Relaxed surfaces of N2Mg3 (C2/m)

Miller indices refer to the conventional cell with roughly a = 13.1 Å, b = 3.3 Å, c = 8.1 Å, beta = 100.0°. A slab's termination, or an adsorbate's site, needn't be the most stable one. Unless it was free, the lattice is the bulk crystal's, which may come from another functional.

A (20-1) slab (18 Mg and 12 N atoms), relaxed in r2SCAN:
30
Lattice="3.2838 0 0 1.6419 9.4422 0 0 0 24.4038" pbc="T T F"
Mg 3.284 1.167 7.334
Mg 3.284 7.498 7.291
N 1.642 8.571 7.911
Mg 1.642 4.339 8.009
N 1.642 2.153 8.074
N 3.284 5.618 8.288
Mg 1.642 6.894 9.3
Mg 1.642 0.068 9.371
Mg 3.284 2.598 9.607
Mg 3.284 5.1 10.497
N 3.284 0.828 10.705
N 1.642 3.795 10.679
N 3.284 7.278 10.774
Mg 1.642 8.416 11.517
Mg 1.642 1.728 11.638
Mg 1.642 4.124 12.766
Mg 3.284 6.878 12.887
N 1.642 8.016 13.63
N 1.642 2.057 13.725
N 3.284 5.024 13.699
Mg 3.284 0.752 13.907
Mg 3.284 3.254 14.796
Mg 1.642 5.785 15.032
Mg 3.284 8.4 15.104
N 3.284 0.234 16.115
N 1.642 3.699 16.329
Mg 1.642 1.513 16.395
N 3.284 6.724 16.493
Mg 3.284 4.685 17.07
Mg 1.642 7.796 17.113
